Relaxed surfaces of MnFe2Co3 (P-3m1)

Miller indices refer to the conventional cell with roughly a = 4.0 Å, c = 4.9 Å. A slab's termination, or an adsorbate's site, needn't be the most stable one. Unless it was free, the lattice is the bulk crystal's, which may come from another functional.

A (10-12) slab with H2O added as an adsorbate (Co30Fe20H2Mn10O, net moment 144.9 μB), relaxed in r2SCAN with the first 36 atoms held:
63
Lattice="8.0428 0 0 0 8.5312 0 0 0 22.3704" pbc="T T F"
Mn 0 2.855 5.831
Mn 4.021 2.855 5.831
Co 2.011 1.369 5.915
Co 6.032 1.369 5.915
Co 2.011 7.096 5.93
Co 6.032 7.096 5.93
Co 2.011 4.344 5.963
Co 6.032 4.344 5.963
Fe 0 5.704 5.989
Fe 4.021 5.704 5.989
Fe 0 8.518 6.007
Fe 4.021 8.518 6.007
Mn 2.011 0.004 7.923
Mn 6.032 0.004 7.923
Co 0 1.446 7.939
Co 4.021 1.446 7.939
Fe 2.011 2.836 7.87
Fe 6.032 2.836 7.87
Co 0 4.259 7.918
Co 4.021 4.259 7.918
Fe 2.011 5.696 7.938
Fe 6.032 5.696 7.938
Co 0 7.099 7.921
Co 4.021 7.099 7.921
Fe 0 0.002 9.936
Fe 4.021 0.002 9.936
Co 2.011 1.423 9.935
Co 6.032 1.423 9.935
Fe 0 2.845 9.935
Fe 4.021 2.845 9.935
Co 2.011 4.244 9.905
Co 6.032 4.244 9.905
Mn 0 5.689 9.935
Mn 4.021 5.689 9.935
Co 2.011 7.134 9.966
Co 6.032 7.134 9.966
Co 4.023 1.398 11.928
Mn 2.015 2.841 11.946
Co 0 4.273 11.949
Co 4.022 4.283 11.94
Fe 2.012 5.681 11.926
Fe 6.033 5.682 11.927
Co 4.022 7.116 11.947
Fe 2.009 0.011 12.004
Fe 6.036 0.012 12.007
Co 0.001 1.393 11.955
Mn 6.03 2.839 11.951
Co 0 7.128 11.962
Fe 0.004 2.885 13.85
Fe 4.024 2.874 13.857
Co 2.011 4.285 13.938
Co 6.032 4.286 13.939
Fe 4.02 5.675 13.882
Fe 8.039 5.676 13.873
Co 2.027 7.018 13.893
Co 6.035 7.022 13.892
Co 2.063 1.48 13.956
Co 5.991 1.472 13.97
Mn 4.021 8.497 14.031
Mn 0.006 8.507 14.123
O 0.115 0.152 16.3
H 1.017 8.415 16.53
H 7.582 7.977 16.628

A (10-12) slab with H2O added as an adsorbate (Co30Fe20H2Mn10O, net moment 144.9 μB), relaxed in r2SCAN with the first 36 atoms held:
63
Lattice="8.0428 0 0 0 8.5312 0 0 0 22.3704" pbc="T T F"
Mn 0 2.855 5.831
Mn 4.021 2.855 5.831
Co 2.011 1.369 5.915
Co 6.032 1.369 5.915
Co 2.011 7.096 5.93
Co 6.032 7.096 5.93
Co 2.011 4.344 5.963
Co 6.032 4.344 5.963
Fe 0 5.704 5.989
Fe 4.021 5.704 5.989
Fe 0 8.518 6.007
Fe 4.021 8.518 6.007
Mn 2.011 0.004 7.923
Mn 6.032 0.004 7.923
Co 0 1.446 7.939
Co 4.021 1.446 7.939
Fe 2.011 2.836 7.87
Fe 6.032 2.836 7.87
Co 0 4.259 7.918
Co 4.021 4.259 7.918
Fe 2.011 5.696 7.938
Fe 6.032 5.696 7.938
Co 0 7.099 7.921
Co 4.021 7.099 7.921
Fe 0 0.002 9.936
Fe 4.021 0.002 9.936
Co 2.011 1.423 9.935
Co 6.032 1.423 9.935
Fe 0 2.845 9.935
Fe 4.021 2.845 9.935
Co 2.011 4.244 9.905
Co 6.032 4.244 9.905
Mn 0 5.689 9.935
Mn 4.021 5.689 9.935
Co 2.011 7.134 9.966
Co 6.032 7.134 9.966
Co 0 1.4 11.926
Co 4.021 1.403 11.925
Mn 2.008 2.842 11.939
Mn 6.034 2.842 11.939
Co 4.021 4.274 11.937
Fe 2.008 5.685 11.936
Fe 6.034 5.685 11.938
Co 4.021 7.12 11.949
Fe 2.011 0.009 12
Fe 6.031 0.009 12.001
Co 0 4.29 11.96
Co 0 7.105 11.986
Co 2.01 1.49 13.948
Co 6.032 1.49 13.949
Fe 4.02 2.853 13.862
Fe 8.042 2.856 13.862
Co 2.026 4.27 13.918
Co 6.018 4.27 13.918
Fe 4.02 5.654 13.875
Co 2.06 7.048 13.912
Co 5.982 7.048 13.916
Mn 0 0.033 14.031
Mn 4.02 0.025 14.034
Fe 8.042 5.629 13.97
O 0.024 6.074 16.151
H 7.333 5.547 16.496
H 0.833 5.635 16.452

A (10-12) slab with NH3 added as an adsorbate (Co30Fe20H3Mn10N, net moment 144.7 μB), relaxed in r2SCAN with the first 36 atoms held:
64
Lattice="8.0428 0 0 0 8.5312 0 0 0 22.3704" pbc="T T F"
Mn 0 2.855 5.831
Mn 4.021 2.855 5.831
Co 2.011 1.369 5.915
Co 6.032 1.369 5.915
Co 2.011 7.096 5.93
Co 6.032 7.096 5.93
Co 2.011 4.344 5.963
Co 6.032 4.344 5.963
Fe 0 5.704 5.989
Fe 4.021 5.704 5.989
Fe 0 8.518 6.007
Fe 4.021 8.518 6.007
Mn 2.011 0.004 7.923
Mn 6.032 0.004 7.923
Co 0 1.446 7.939
Co 4.021 1.446 7.939
Fe 2.011 2.836 7.87
Fe 6.032 2.836 7.87
Co 0 4.259 7.918
Co 4.021 4.259 7.918
Fe 2.011 5.696 7.938
Fe 6.032 5.696 7.938
Co 0 7.099 7.921
Co 4.021 7.099 7.921
Fe 0 0.002 9.936
Fe 4.021 0.002 9.936
Co 2.011 1.423 9.935
Co 6.032 1.423 9.935
Fe 0 2.845 9.935
Fe 4.021 2.845 9.935
Co 2.011 4.244 9.905
Co 6.032 4.244 9.905
Mn 0 5.689 9.935
Mn 4.021 5.689 9.935
Co 2.011 7.134 9.966
Co 6.032 7.134 9.966
Co 4.021 1.397 11.927
Mn 2.014 2.84 11.947
Mn 6.028 2.84 11.947
Co 0 4.274 11.947
Co 4.021 4.283 11.942
Fe 2.01 5.682 11.928
Fe 6.032 5.682 11.929
Co 4.022 7.115 11.946
Fe 2.007 0.011 12.004
Fe 6.037 0.011 12.005
Co 0 1.391 11.954
Co 0 7.131 11.967
Fe -0.001 2.886 13.837
Fe 4.021 2.87 13.859
Co 2.009 4.283 13.945
Co 6.033 4.283 13.943
Fe 0 5.678 13.876
Fe 4.021 5.675 13.882
Co 2.015 7.02 13.889
Co 6.028 7.02 13.892
Co 2.054 1.472 13.957
Co 5.987 1.473 13.957
Mn 4.021 8.495 14.026
Mn 0.001 8.51 14.148
N 0.027 0.31 16.284
H 0.488 1.163 16.588
H 7.125 0.31 16.659
H 0.525 8.055 16.691

A (10-12) slab with NH3 added as an adsorbate (Co30Fe20H3Mn10N, net moment 144.7 μB), relaxed in r2SCAN with the first 36 atoms held:
64
Lattice="8.0428 0 0 0 8.5312 0 0 0 22.3704" pbc="T T F"
Mn 0 2.855 5.831
Mn 4.021 2.855 5.831
Co 2.011 1.369 5.915
Co 6.032 1.369 5.915
Co 2.011 7.096 5.93
Co 6.032 7.096 5.93
Co 2.011 4.344 5.963
Co 6.032 4.344 5.963
Fe 0 5.704 5.989
Fe 4.021 5.704 5.989
Fe 0 8.518 6.007
Fe 4.021 8.518 6.007
Mn 2.011 0.004 7.923
Mn 6.032 0.004 7.923
Co 0 1.446 7.939
Co 4.021 1.446 7.939
Fe 2.011 2.836 7.87
Fe 6.032 2.836 7.87
Co 0 4.259 7.918
Co 4.021 4.259 7.918
Fe 2.011 5.696 7.938
Fe 6.032 5.696 7.938
Co 0 7.099 7.921
Co 4.021 7.099 7.921
Fe 0 0.002 9.936
Fe 4.021 0.002 9.936
Co 2.011 1.423 9.935
Co 6.032 1.423 9.935
Fe 0 2.845 9.935
Fe 4.021 2.845 9.935
Co 2.011 4.244 9.905
Co 6.032 4.244 9.905
Mn 0 5.689 9.935
Mn 4.021 5.689 9.935
Co 2.011 7.134 9.966
Co 6.032 7.134 9.966
Co 0 1.399 11.929
Co 4.022 1.4 11.929
Mn 6.032 2.843 11.943
Fe 2.011 5.679 11.947
Fe 6.032 5.681 11.929
Fe 2.01 0.012 11.994
Fe 6.032 0.011 12
Mn 2.011 2.854 11.969
Co 0.008 4.279 11.952
Co 4.013 4.279 11.952
Co 4.023 7.121 11.951
Co 8.041 7.121 11.951
Co 2.013 1.452 13.932
Fe 4.032 2.845 13.851
Fe 8.032 2.847 13.851
Co 6.034 4.281 13.93
Fe 4.032 5.682 13.863
Fe 8.032 5.679 13.864
Co 6.033 7.03 13.911
Co 2.012 7.051 13.888
Co 6.032 1.485 13.954
Mn 4.026 8.525 14.04
Mn 8.038 8.525 14.04
Co 2.012 4.277 14.119
N 2.043 4.277 16.224
H 2.538 3.468 16.586
H 1.09 4.241 16.57
H 2.479 5.116 16.593

A (10-12) slab with NH3 added as an adsorbate (Co30Fe20H3Mn10N, net moment 144.8 μB), relaxed in r2SCAN with the first 36 atoms held:
64
Lattice="8.0428 0 0 0 8.5312 0 0 0 22.3704" pbc="T T F"
Mn 0 2.855 5.831
Mn 4.021 2.855 5.831
Co 2.011 1.369 5.915
Co 6.032 1.369 5.915
Co 2.011 7.096 5.93
Co 6.032 7.096 5.93
Co 2.011 4.344 5.963
Co 6.032 4.344 5.963
Fe 0 5.704 5.989
Fe 4.021 5.704 5.989
Fe 0 8.518 6.007
Fe 4.021 8.518 6.007
Mn 2.011 0.004 7.923
Mn 6.032 0.004 7.923
Co 0 1.446 7.939
Co 4.021 1.446 7.939
Fe 2.011 2.836 7.87
Fe 6.032 2.836 7.87
Co 0 4.259 7.918
Co 4.021 4.259 7.918
Fe 2.011 5.696 7.938
Fe 6.032 5.696 7.938
Co 0 7.099 7.921
Co 4.021 7.099 7.921
Fe 0 0.002 9.936
Fe 4.021 0.002 9.936
Co 2.011 1.423 9.935
Co 6.032 1.423 9.935
Fe 0 2.845 9.935
Fe 4.021 2.845 9.935
Co 2.011 4.244 9.905
Co 6.032 4.244 9.905
Mn 0 5.689 9.935
Mn 4.021 5.689 9.935
Co 2.011 7.134 9.966
Co 6.032 7.134 9.966
Co 4.022 1.4 11.926
Co 4.022 4.281 11.936
Fe 2.01 5.68 11.926
Fe 6.033 5.68 11.926
Co 0 7.117 11.942
Co 4.022 7.116 11.948
Fe 2.013 0.012 11.998
Fe 6.03 0.012 11.998
Co 0.001 1.412 11.959
Mn 2.006 2.84 11.951
Mn 6.038 2.84 11.952
Co 0 4.266 11.962
Fe 4.022 2.879 13.858
Co 2.026 4.299 13.915
Co 6.018 4.298 13.916
Fe 0.001 5.679 13.875
Fe 4.022 5.681 13.879
Co 2.01 7.03 13.909
Co 6.034 7.03 13.909
Co 2.06 1.471 13.953
Co 5.984 1.471 13.952
Fe 0.001 2.901 13.99
Mn 0 8.485 14
Mn 4.022 8.503 14.033
N 0.011 2.494 16.149
H 0.762 1.9 16.49
H 7.174 2.129 16.504
H 0.144 3.419 16.545
